Relaxed crystal structures

Hf2P (I4/mcm), relaxed in r2SCAN:
{"group": "I4/mcm", "cell": {"a": 6.33, "c": 5.298}, "sites": [["Hf", "8h", 0.1606, 0.6606, 0], ["P", "4a", 0, 0, 0.25]]}
